Relaxed structures: amorphous SiO2/HfO2 with an oxide layer of 75% Th and 25% Ta

Each slab has the added oxide between SiO2 below and HfO2 above. Learned potentials melted, quenched and relaxed it. DFT then relaxed only its middle, for up to 12 steps.

A slab (Hf24O113Si24Ta2Th6), relaxed in r2SCAN:
169
Lattice="10.5 0 0 0 10.5 0 0 0 30" pbc="T T F"
O 7.008 1.477 5.369
O 7.602 4.289 5.402
O 7.91 9.407 5.454
O 3.692 1.853 5.569
O 8.846 6.849 5.627
O 3.615 4.779 5.669
O 2.352 7.379 5.744
O 5.194 10.15 5.773
O 0.074 8.82 5.977
Si 6.789 10.482 6.013
Si 7.038 2.917 6.138
O 2.514 9.981 6.071
Si 9.007 8.393 6.18
Si 3.836 0.393 6.323
Si 3.943 3.288 6.323
Si 7.943 5.652 6.274
Si 2.973 6.073 6.492
Si 1.629 8.667 6.465
O 6.534 6.389 6.586
O 5.534 3.272 6.679
O 1.665 5.462 7.243
O 8.116 2.613 7.304
O 4.109 6.675 7.498
O 2.869 3.189 7.553
O 8.678 5.124 7.638
O 6.96 10.434 7.634
O 8.649 8.45 7.778
O 3.984 0.674 7.928
O 0.127 3.354 7.857
Si 5.672 6.67 7.917
Si 1.584 4.051 8.021
O 1.655 8.47 8.091
Si 9.042 3.619 8.152
O 6.181 8.06 8.613
Si 7.398 9.168 8.554
O 5.913 5.393 8.886
Si 3.897 0.411 9.516
O 1.839 4.513 9.58
O 8.846 3.441 9.747
Si 1.695 8.653 9.657
O 8.025 9.393 10.046
O 2.787 9.782 10.019
O 3.417 1.796 10.201
O 2.226 7.221 10.173
O 0.225 9.019 10.199
O 5.263 10.374 10.174
Si 6.256 5.406 10.464
Si 1.579 5.777 10.55
O 10.47 6.011 10.541
O 7.615 6.325 10.51
O 6.637 3.938 11.015
Si 9.335 9.109 11.006
Si 8.202 3.545 11.243
O 5.043 6.039 11.345
Si 9.046 6.214 11.29
Si 3.195 2.017 11.793
O 2.389 5.552 11.948
O 9.132 7.733 11.889
O 9.463 10.339 12.02
O 8.361 2.197 12.068
O 8.869 4.797 12.075
O 1.656 2.189 12.18
O 4.136 3.302 12.216
Th 5.162 9.55 12.251
Si 3.828 6.128 12.459
O 3.85 0.764 12.66
Si 8.426 0.773 12.849
O 7.004 0.057 12.946
O 3.909 7.631 13.024
Si 4.262 3.655 13.791
O 4.15 5.296 13.85
O 9.147 1.015 14.279
Th 0.864 2.185 14.291
O 3.102 2.813 14.543
O 10.361 4.048 14.517
O 4.86 9.529 14.502
O 5.561 3.206 14.613
Th 4.446 1.004 15.563
Th 4.323 7.643 15.632
O 2.083 0.461 15.697
O 6.466 6.223 15.847
O 2.029 8.142 15.922
O 8.28 3.32 16.377
O 1.668 4.451 16.362
O 6.369 1.582 16.521
O 0.002 2.195 16.45
Hf 10.11 4.254 16.461
O 8.75 8.997 16.53
Th 8.591 1.013 16.577
Th 6.329 4.058 16.713
O 6.09 8.576 16.69
Ta 7.651 7.536 16.812
O 9.015 6.028 16.975
Ta 1.857 9.599 17.028
O 3.861 2.875 17.137
O 3.954 5.56 17.148
O 3.842 9.643 17.095
Si 2.938 4.249 17.232
O 0.177 10.178 17.833
O 10.463 4.344 18.619
O 7.616 4.568 18.733
O 2.321 8.328 18.703
O 8.063 0.437 18.773
O 7.737 7.654 18.756
O 2.624 0.674 18.885
O 5.219 0.696 18.93
O 2.64 4.194 18.881
O 5.191 4.067 18.983
O 4.971 7.62 19.009
O 10.306 7.564 18.969
Hf 9.277 9.296 19.105
Hf 9.242 5.825 19.178
Hf 4.06 2.308 19.303
Hf 4.067 9.492 19.271
Hf 4.148 5.84 19.363
Hf 1.134 4.038 20.349
Hf 6.783 0.718 20.393
O 0.236 2.292 20.397
Hf 1.302 7.706 20.398
Hf 1.37 0.72 20.495
Hf 6.726 4.057 20.467
Hf 6.552 7.67 20.506
O 0.218 9.551 20.52
O 5.484 2.363 20.729
O 0.244 5.829 20.685
O 5.571 9.443 20.68
O 5.541 5.86 20.767
O 2.78 6.145 20.756
O 8.069 9.319 20.84
O 7.952 2.429 20.893
O 2.761 2.453 20.867
O 8.054 5.975 20.884
O 2.81 9.434 20.923
O 1.64 0.694 22.544
O 6.89 0.676 22.543
O 1.641 4.188 22.537
O 6.89 4.177 22.538
O 1.64 7.696 22.541
O 6.89 7.68 22.541
O 4.169 0.685 22.737
O 9.419 0.687 22.739
O 4.169 4.185 22.733
O 9.419 4.184 22.739
O 4.169 7.688 22.735
O 9.417 7.689 22.741
Hf 3.054 2.435 23.022
Hf 8.305 2.434 23.025
Hf 3.057 5.936 23.019
Hf 8.307 5.934 23.024
Hf 3.053 9.437 23.026
Hf 8.303 9.437 23.028
Hf 0.39 0.69 24.131
Hf 5.639 0.68 24.128
Hf 0.395 4.187 24.126
Hf 5.642 4.179 24.123
Hf 0.392 7.69 24.128
Hf 5.64 7.68 24.126
O 1.688 2.443 24.499
O 6.934 2.428 24.496
O 1.69 5.94 24.491
O 4.497 5.933 24.547
O 6.939 5.924 24.496
O 1.685 9.441 24.501
O 6.934 9.425 24.502
O 4.493 2.433 24.55
O 9.744 2.439 24.555
O 9.75 5.939 24.55
O 4.492 9.433 24.554
O 9.743 9.442 24.557

A slab (Hf24O113Si24Ta2Th6), relaxed in r2SCAN:
169
Lattice="10.5 0 0 0 10.5 0 0 0 30" pbc="T T F"
O 9.705 2.914 5.449
O 0.666 5.363 5.367
O 2.442 7.147 5.736
O 4.953 0.424 5.807
O 10.183 0.298 5.876
O 7.594 1.298 5.887
O 0.193 8.203 5.973
O 2.316 9.972 5.973
Si 9.18 1.547 6.225
Si 10.303 4.247 6.182
O 4.221 5.457 6.215
Si 0.956 6.766 6.19
O 5.508 2.968 6.342
O 4.506 8.368 6.435
Si 0.749 9.684 6.439
Si 6.073 1.426 6.489
O 6.653 5.391 6.48
Si 3.874 9.891 6.51
O 9.153 5.271 6.641
Si 3.725 6.947 6.672
Si 5.353 4.503 6.859
O 0.578 3.699 7.503
Si 7.882 5.614 7.486
O 9.308 1.839 7.824
O 0.909 6.389 7.789
O 6.154 0.969 8.055
O 7.91 7.113 8.136
O 0.769 9.697 8.072
O 3.804 10.355 8.074
O 3.369 6.848 8.269
O 5.13 4.514 8.48
Si 10.492 2.656 8.599
O 7.689 4.542 8.707
Si 4.909 0.551 9.024
O 1.204 1.643 8.977
Si 2.011 6.292 8.975
Si 1.117 0.04 9.423
Si 6.279 4.841 9.582
O 2.26 4.865 9.67
Si 7.666 7.243 9.715
O 10.157 3.455 9.926
O 6.18 6.548 9.909
O 4.16 1.589 10.001
O 2.361 9.771 10.123
O 5.656 10.083 10.123
O 1.292 7.225 10.157
O 7.789 8.71 10.305
O 8.652 6.225 10.508
O 10.492 0.166 10.607
Si 6.975 9.911 11.049
O 8.006 0.654 11.143
O 5.978 4.451 11.084
Th 1.312 3.825 11.338
O 4.045 7.772 11.34
Si 3.01 9.034 11.452
Si 4.225 1.274 11.612
Si 9.51 0.739 11.755
Si 0.972 7.205 11.775
Hf 5.176 6.213 12.031
Si 8.786 6.226 12.12
O 9.871 2.304 12.235
O 3.214 2.451 12.162
O 3.647 10.349 12.169
O 5.653 1.434 12.254
O 1.399 5.75 12.275
O 9.932 7.35 12.335
O 1.768 8.491 12.37
O 6.636 9.384 12.566
O 9.245 4.763 12.669
O 7.31 6.653 12.719
O 4.036 4.845 12.809
O 9.626 10.459 13.134
Si 9.123 3.278 13.381
Si 3.603 3.443 13.476
O 7.653 2.803 13.699
O 5.111 7.026 13.949
O 2.085 3.671 13.968
Ta 6.749 8.18 14.091
Th 6.3 1.238 14.383
O 4.583 2.735 14.494
O 9.979 3.213 14.734
O 8.428 8.491 14.739
O 5.865 9.523 15.18
Th 10.111 10.205 15.266
O 1.567 1.392 15.738
O 0.517 8.345 15.739
O 2.062 5.975 15.892
O 8.101 0.253 16.02
Th 1.19 3.854 15.971
O 6.675 7.289 16.029
O 6.181 4.949 16.119
Th 4.313 6.658 16.278
O 5.941 1.839 16.618
O 9.822 5.522 16.661
O 3.774 4.253 16.916
Hf 7.863 5.891 17.024
Hf 7.109 9.175 16.972
Hf 0.78 6.993 17.051
Si 1.888 1.028 17.268
Ta 5.696 3.49 17.269
O 8.615 7.8 17.599
O 2.723 7.943 17.556
O 0.739 10.412 17.658
O 3.243 0.361 17.87
O 7.542 3.896 18.003
O 5.429 8.491 18.032
O 1.588 2.47 18.055
O 1.38 5.129 18.523
O 4.752 5.968 18.479
O 7.813 9.851 18.749
O 4.768 3.053 18.905
Hf 1.945 9.277 18.888
Hf 3.32 4.609 18.984
O 7.327 6.165 18.993
O 0.695 7.693 19.096
O 9.514 1.701 19.632
Hf 8.308 7.908 19.695
Hf 4.775 7.588 19.758
Hf 8.144 4.522 19.902
Hf 0.868 2.278 20.006
O 1.915 0.605 20.099
Th 4.27 1.125 20.053
Hf 8.237 0.441 20.327
Hf 0.902 6.003 20.327
O 2.985 6.182 20.3
O 9.41 6.287 20.295
O 3.416 9.023 20.284
O 6.306 0.823 20.435
O 2.676 3.361 20.512
O 10.171 3.984 20.55
O 6.547 3.879 20.649
O 6.459 8.384 20.554
O 9.538 9.28 20.6
O 1.113 2.272 22.192
O 4.616 2.269 22.187
O 8.115 2.273 22.187
O 1.122 7.523 22.174
O 4.616 7.521 22.185
O 8.115 7.523 22.178
O 1.121 4.797 22.376
O 4.619 4.797 22.377
O 8.119 4.801 22.375
O 4.62 10.048 22.384
O 1.119 10.052 22.371
O 8.117 10.051 22.378
Hf 2.869 3.682 22.671
Hf 6.369 3.683 22.666
Hf 9.868 3.685 22.672
Hf 2.868 8.934 22.663
Hf 6.369 8.935 22.668
Hf 9.869 8.938 22.657
Hf 1.118 1.017 23.772
Hf 4.62 1.02 23.773
Hf 8.119 1.022 23.771
Hf 1.122 6.274 23.76
Hf 4.62 6.268 23.768
Hf 8.12 6.273 23.763
O 2.868 2.314 24.147
O 6.366 2.314 24.142
O 9.862 2.318 24.149
O 2.863 7.566 24.138
O 6.372 7.563 24.14
O 9.87 7.569 24.128
O 2.871 5.124 24.192
O 6.37 5.122 24.191
O 9.871 5.128 24.19
O 2.865 10.371 24.191
O 6.371 10.372 24.199
O 9.871 10.374 24.188

A slab (Hf24O113Si24Ta2Th6), relaxed in r2SCAN:
169
Lattice="10.5 0 0 0 10.5 0 0 0 30" pbc="T T F"
O 9.567 7.525 5.197
O 6.724 8.22 5.176
O 1.742 6.793 5.653
O 4.538 7.1 5.697
Si 8.147 7.855 5.965
Si 5.357 8.448 6.114
Si 0.199 6.823 6.176
O 7.968 3.675 6.346
O 10.166 5.298 6.425
Si 3.17 6.574 6.425
O 4.016 9.436 6.456
O 6.979 1.038 6.638
O 5.403 3.307 6.626
O 3.407 5.007 6.677
O 8.493 9.266 6.747
O 7.877 6.436 6.81
Si 6.842 2.643 6.974
Si 8.683 5.002 7.031
O 6.141 8.973 7.471
Si 7.304 10.127 7.459
Si 4.506 4.257 7.593
O 0.11 7.643 7.577
O 3.148 7.397 7.83
Si 3.329 9.028 7.905
O 1.824 9.548 8.154
O 5.345 5.358 8.506
O 6.963 2.756 8.584
O 3.683 3.305 8.604
O 8.854 4.557 8.605
Si 0.592 8.653 8.741
O 7.638 0.006 8.986
O 9.391 1.949 9.231
O 4.172 9.455 9.221
O 10.077 9.801 9.225
Si 8.349 3.183 9.305
Si 9.036 0.407 9.725
O 1.053 7.811 10.036
Si 5.311 5.796 10.101
Si 3.83 3.167 10.225
O 0.976 5.254 10.524
O 4.649 7.236 10.481
O 4.694 1.9 10.738
O 6.826 5.933 10.673
Si 4.256 8.797 10.707
O 2.317 2.981 10.789
O 4.495 4.563 10.782
O 9.321 6.791 10.805
O 8.033 3.419 10.855
Si 0.432 6.703 11.009
O 8.894 0.366 11.314
O 5.296 9.834 11.429
Si 1.354 4.027 11.517
Si 8.017 6.392 11.65
O 2.937 8.859 11.704
Si 4.865 0.849 11.972
O 10.447 3.376 12.014
Si 8.853 3.603 12.217
O 0.805 6.857 12.591
O 7.624 7.646 12.6
O 3.402 0.703 12.703
O 8.458 5.158 12.674
O 2.154 4.622 12.799
O 5.98 1.218 13.042
Si 2.836 9.734 13.1
Th 8.004 0.374 13.334
O 8.309 2.708 13.407
Si 1.572 5.892 13.678
O 5.414 6.906 13.786
Si 6.837 7.663 14.04
O 1.518 9.827 14.018
O 3.925 9.049 14.122
O 2.826 6.653 14.356
O 6.657 9.216 14.428
Si 4.158 7.487 14.666
O 0.667 5.175 14.779
O 5.603 3.79 14.942
O 7.712 6.856 15.141
O 9.025 10.498 15.217
Th 7.851 4.493 15.273
O 9.418 3.015 15.724
O 0.256 8.068 15.755
Th 1.267 3.32 15.949
O 0.792 1.134 16.035
O 4.004 1.561 16.025
Ta 1.07 9.739 15.969
O 4.646 7.802 16.141
Th 5.189 10.074 16.191
O 6.608 1.615 16.46
Ta 5.133 3.004 16.52
O 9.38 5.385 16.913
Th 8.953 1.293 17.046
O 3.332 4.022 17.034
O 2.649 9.642 17.035
Th 8.991 7.645 17.104
O 6.641 4.302 17.168
O 6.874 9.312 17.427
O 10.239 9.737 17.57
O 0.427 3.165 17.9
O 4.919 0.453 18.824
O 5.028 3.081 18.763
Hf 9.955 4.762 18.794
O 10.356 7.031 18.852
O 8.407 3.326 18.952
Hf 3.353 4.474 19.018
O 4.946 5.688 19.048
O 8.032 5.965 18.993
O 1.498 5.194 19.145
Hf 3.108 9.899 19.13
O 1.357 0.568 19.165
O 8.235 0.668 19.163
Hf 6.673 4.424 19.243
O 8.507 8.696 19.312
Hf 6.632 9.622 19.446
O 4.604 8.543 19.483
Hf 10.402 9.507 19.674
O 1.809 8.542 19.794
O 3.058 2.975 20.39
Hf 4.928 1.771 20.473
Hf 1.183 6.75 20.533
Hf 8.452 2.007 20.613
O 10.256 2.996 20.591
Hf 5.009 6.939 20.63
Hf 8.466 7.1 20.635
Hf 1.344 1.876 20.657
O 6.612 2.957 20.753
O 6.673 8.146 20.848
O 3.236 0.421 20.985
O 6.469 0.421 21.047
O 9.993 5.58 20.996
O 3.144 5.954 20.975
O 10.11 0.462 21.085
O 6.599 5.623 21.069
O 10.175 8.167 21.169
O 1.351 1.572 22.713
O 4.863 1.573 22.71
O 8.356 1.579 22.711
O 1.359 6.822 22.706
O 4.854 6.824 22.708
O 8.355 6.827 22.705
O 1.357 4.292 22.902
O 4.856 4.294 22.898
O 8.356 4.299 22.906
O 1.354 9.544 22.903
O 4.855 9.546 22.907
O 8.355 9.55 22.902
Hf 3.105 0.159 23.194
Hf 6.605 0.165 23.195
Hf 10.105 0.164 23.195
Hf 3.106 5.41 23.189
Hf 6.605 5.413 23.188
Hf 10.107 5.411 23.188
Hf 1.355 2.825 24.296
Hf 4.856 2.827 24.293
Hf 8.355 2.826 24.297
Hf 1.354 8.072 24.291
Hf 4.854 8.073 24.294
Hf 8.354 8.077 24.29
O 3.107 1.53 24.663
O 6.609 1.532 24.671
O 10.103 1.531 24.671
O 3.106 3.972 24.719
O 6.603 3.975 24.717
O 10.107 3.974 24.72
O 3.106 6.778 24.664
O 6.604 6.781 24.663
O 10.107 6.78 24.66
O 3.102 9.22 24.722
O 6.605 9.223 24.72
O 10.103 9.222 24.719

A slab (Hf24O113Si24Ta2Th6), relaxed in r2SCAN:
169
Lattice="10.5 0 0 0 10.5 0 0 0 30" pbc="T T F"
O 8.241 4.316 5.3
O 5.349 4.508 5.432
O 0.232 5.026 5.419
O 10.277 2.437 5.821
O 2.716 5.594 5.833
O 0.695 7.567 5.889
Si 9.689 3.949 6.005
Si 6.854 4.629 6.114
O 0.072 10.287 6.068
Si 1.188 6.043 6.237
O 2.595 9.152 6.248
O 8.18 1.117 6.262
Si 3.985 4.705 6.358
O 5.634 1.477 6.481
Si 9.772 1.103 6.62
O 3.477 3.138 6.596
O 6.851 6.189 6.624
Si 0.996 9.025 6.556
O 5.046 8.304 7.061
Si 7.044 1.832 7.176
Si 4.295 1.884 7.294
O 6.988 3.467 7.266
Si 3.743 9.258 7.397
O 3.729 0.395 7.611
O 9.613 4.097 7.633
O 4.532 5.652 7.608
Si 5.669 6.847 7.564
O 0.929 5.877 7.848
O 0.747 9.041 8.167
O 9.845 1.242 8.271
O 7.288 1.22 8.672
O 4.702 2.615 8.678
Si 10.188 5.199 8.671
O 3.22 8.6 8.791
O 8.946 6.193 8.955
O 6.398 7.083 8.989
Si 1.793 9.167 9.387
Si 8.718 1.181 9.464
O 1.737 0.265 9.749
Si 7.718 6.705 9.854
O 2.872 3.946 9.982
O 0.259 4.499 9.985
Si 4.146 2.959 10.137
O 8.858 10.349 10.338
O 8.829 2.344 10.607
O 8.276 7.956 10.646
O 1.539 8.437 10.823
O 3.647 1.609 10.912
Si 1.514 4.046 10.883
Si 2.111 1.119 11.05
O 7.365 5.593 10.965
O 5.288 3.586 11.078
O 1.255 2.463 11.367
Si 8.09 9.365 11.372
O 6.487 9.707 11.43
O 3.959 9.084 11.594
O 1.695 5.099 12.063
Si 2.428 8.947 12.098
Si 8.618 2.569 12.202
O 2.003 0.084 12.349
O 8.894 4.134 12.511
Si 7.832 5.373 12.499
Si 5.279 9.457 12.466
O 7.029 2.243 12.591
Si 5.781 3.332 12.588
O 8.643 9.376 12.861
O 9.523 1.714 13.224
O 6.43 4.745 13.165
O 8.374 6.586 13.333
O 4.98 0.286 13.369
O 2.345 8.05 13.417
O 5.521 8.26 13.564
O 4.703 2.91 13.686
Th 1.762 5.734 14.16
O 1.869 3.563 14.345
Th 2.64 1.564 14.459
O 3.891 6.101 14.738
Th 7.946 8.336 14.737
Si 9.489 1.217 14.788
Hf 6.1 1.123 14.889
O 0.277 0.242 15.013
O 8.08 0.446 15.078
Hf 4.027 8.274 15.136
O 6.813 2.876 15.419
O 2.793 9.885 15.393
Th 5.715 4.689 15.638
O 9.791 2.511 15.765
O 9.982 7.892 15.778
O 5.726 9.593 15.802
O 4.422 1.576 15.889
O 7.364 6.189 15.984
O 2.16 7.506 16.088
Hf 0.987 9.198 16.224
O 1.23 5.022 16.571
O 1.861 2.123 16.664
Ta 0.447 3.385 17.021
O 4.576 7.474 16.955
O 3.971 4.462 17.091
O 7.875 8.674 17.091
Hf 3 6.134 17.433
Th 8.81 6.683 17.752
Hf 5.99 8.891 17.754
O 9.358 4.233 17.904
Th 3.772 1.937 18.03
O 0.963 9.867 18.047
O 5.778 2.75 18.369
O 4.405 10.142 18.445
O 6.577 7.14 18.718
O 0.314 6.895 18.753
O 0.858 3.084 18.93
O 2.912 6.214 19.339
O 6.755 10.048 19.291
O 9.354 10.451 19.783
O 3.672 3.282 19.909
Hf 9.374 3.882 19.911
O 8.375 5.591 19.971
Hf 0.886 10.163 20.033
O 2.623 0.941 20.097
O 7.893 2.685 20.222
Hf 5.905 3.065 20.267
O 2.514 8.774 20.275
Hf 1.366 6.892 20.381
Hf 4.126 9.925 20.431
Hf 6.743 6.722 20.616
Hf 1.919 2.928 20.726
Ta 7.872 10.109 20.733
O 0.602 4.786 20.949
O 5.399 1.235 21.008
O 5.76 4.98 20.992
O 7.997 8.324 20.967
O 5.331 8.368 21.009
O 0.233 8.473 21.044
O 0.418 1.55 21.053
O 3.94 3.179 22.64
O 9.189 3.172 22.64
O 3.939 6.674 22.639
O 9.188 6.676 22.639
O 3.938 10.173 22.638
O 9.188 10.175 22.64
O 1.219 3.174 22.836
O 6.468 3.174 22.837
O 1.217 6.67 22.836
O 6.467 6.676 22.835
O 1.215 10.172 22.836
O 6.468 10.175 22.836
Hf 0.104 1.424 23.122
Hf 5.356 1.423 23.12
Hf 0.104 4.921 23.123
Hf 5.354 4.925 23.123
Hf 0.103 8.421 23.122
Hf 5.354 8.425 23.122
Hf 2.692 3.173 24.226
Hf 7.941 3.174 24.226
Hf 2.691 6.671 24.226
Hf 7.94 6.674 24.225
Hf 2.69 10.172 24.223
Hf 7.942 10.174 24.227
O 1.547 1.424 24.649
O 3.988 1.425 24.591
O 9.238 1.427 24.598
O 3.988 4.927 24.598
O 6.794 4.925 24.65
O 9.235 4.925 24.594
O 1.547 8.422 24.646
O 3.989 8.424 24.596
O 6.797 8.426 24.649
O 9.239 8.424 24.598
O 6.796 1.423 24.651
O 1.545 4.922 24.652

A slab (Hf24O113Si24Ta2Th6), relaxed in r2SCAN:
169
Lattice="10.5 0 0 0 10.5 0 0 0 30" pbc="T T F"
O 6.974 1.133 5.309
O 1.548 0.157 5.533
O 4.211 0.313 5.49
O 9.504 0.503 5.499
O 8.792 3.213 5.499
Si 8.408 1.641 5.898
O 10.424 8.464 6.027
O 9.564 5.928 6.147
Si 5.689 0.572 6.16
Si 2.854 0.858 6.205
Si 0.152 10.073 6.193
O 3.076 2.492 6.28
Si 8.686 4.574 6.444
O 7.142 5.053 6.426
O 6.045 9.573 6.654
Si 9.586 7.378 6.924
O 4.683 4.481 7.043
O 8.088 7.968 7.023
O 5.433 1.809 7.196
Si 4.251 2.934 7.342
O 8.391 1.663 7.532
Si 5.97 5.375 7.489
O 5.741 6.997 7.569
Si 6.633 8.383 7.567
O 2.651 0.529 7.816
O 0.215 10.229 7.828
O 0.504 2.255 7.871
O 9.149 4.119 7.938
Si 9.465 2.589 8.334
Si 1.196 0.878 8.45
O 10.138 7.206 8.458
O 3.826 2.789 8.882
O 6.43 4.784 8.925
O 6.766 9.087 9.009
O 5.168 0.567 9.616
Si 0.383 7.295 9.87
O 1.875 8.026 9.904
O 9.421 2.377 9.957
O 0.977 0.77 10.05
Si 4.604 2.001 10.073
Si 5.748 9.665 10.126
O 4.461 8.709 10.353
Si 6.083 4.433 10.471
O 0.541 5.787 10.477
O 5.921 2.824 10.552
Si 10.231 1.361 10.946
O 9.949 8.101 10.884
O 4.643 5.028 10.953
Si 3.034 8.35 11.023
O 3.49 1.838 11.201
O 9.15 0.204 11.392
O 7.322 4.917 11.377
O 6.563 9.863 11.515
O 3.242 7 11.881
Si 0.646 5.303 12.018
O 2.148 4.605 12.118
Si 3.584 5.444 12.113
O 2.499 9.49 12.086
O 0.421 1.778 12.347
O 9.786 4.442 12.404
Si 7.879 10.239 12.362
Si 8.179 4.792 12.752
Th 0.178 8.857 12.769
Th 2.953 1.24 13.148
O 0.678 6.553 13.066
O 8.504 9.06 13.239
O 7.604 0.991 13.358
O 5.11 2.05 13.416
O 7.664 3.413 13.503
O 4.317 5.255 13.543
O 8.002 6.076 13.672
Si 6.614 2.192 13.908
O 0.622 0.041 14.533
Th 10.124 2.181 14.63
O 1.867 2.659 14.56
O 2.468 6.556 14.795
Si 0.879 6.455 14.949
O 0.102 7.915 14.907
Si 3.876 5.791 15.037
O 0.205 4.971 15.054
Th 7.041 7.149 15.437
O 6.622 9.322 15.371
O 3.495 0.952 15.514
O 6.709 2.051 15.548
O 4.832 6.941 15.611
O 6.325 4.73 15.672
O 3.583 4.504 15.988
O 9.167 0.559 16.13
O 8.969 3.355 16.21
Hf 10.393 9.455 16.245
Hf 2.788 2.791 16.405
Hf 7.13 0.217 16.637
O 1.958 8.96 16.644
O 8.766 8.35 16.659
O 0.873 6.519 16.844
Ta 7.193 3.768 16.905
O 0.892 2.896 16.97
Hf 10.212 4.788 17.03
Ta 3.393 10.239 16.973
O 8.396 5.565 17.237
O 5.168 10.303 17.357
O 2.513 1.079 17.912
O 7.08 2.003 18.004
O 6.338 7.441 18.191
Hf 1.585 7.658 18.435
O 6.385 4.423 18.505
O 0.104 9.193 18.457
O 7.576 10.016 18.534
O 2.952 3.485 18.615
O 3.31 9.002 18.737
Th 8.452 7.874 18.846
O 10.251 3.948 18.891
Hf 1.145 2.421 19.134
O 3.015 6.351 19.098
Hf 4.752 7.534 19.286
O 0.146 6.618 19.422
O 9.905 1.304 19.578
Th 7.232 1.092 20.015
O 5.057 0.874 20.169
Hf 3.454 4.586 20.199
O 1.805 0.955 20.437
Hf 6.71 4.795 20.384
O 8.261 6.113 20.38
Hf 0.099 10.12 20.378
Hf 3.491 10.286 20.435
Hf 9.983 5.051 20.477
O 5.086 6.006 20.49
O 8.411 3.542 20.848
O 1.527 3.833 20.776
O 4.919 8.747 20.828
O 1.654 8.818 20.778
O 8.814 9.149 20.768
O 5.093 3.523 20.856
O 3.335 4.833 22.491
O 6.847 4.831 22.494
O 10.343 4.833 22.494
O 3.339 10.081 22.486
O 6.847 10.081 22.488
O 10.342 10.081 22.487
O 3.338 2.304 22.686
O 6.843 2.303 22.684
O 10.34 2.305 22.689
O 3.341 7.553 22.687
O 6.84 7.551 22.683
O 10.339 7.552 22.687
Hf 1.589 3.42 22.978
Hf 5.09 3.417 22.971
Hf 8.592 3.421 22.976
Hf 1.589 8.667 22.969
Hf 5.091 8.668 22.971
Hf 8.59 8.669 22.969
Hf 3.339 0.828 24.073
Hf 6.842 0.832 24.073
Hf 10.34 0.829 24.075
Hf 3.339 6.081 24.078
Hf 6.84 6.084 24.077
Hf 10.339 6.082 24.08
O 5.087 4.786 24.442
O 1.592 10.032 24.443
O 5.091 10.036 24.442
O 8.593 10.035 24.445
O 1.589 1.975 24.504
O 5.091 1.977 24.496
O 8.59 1.979 24.503
O 1.592 4.785 24.454
O 8.595 4.787 24.453
O 1.589 7.229 24.501
O 5.091 7.229 24.504
O 8.586 7.23 24.501
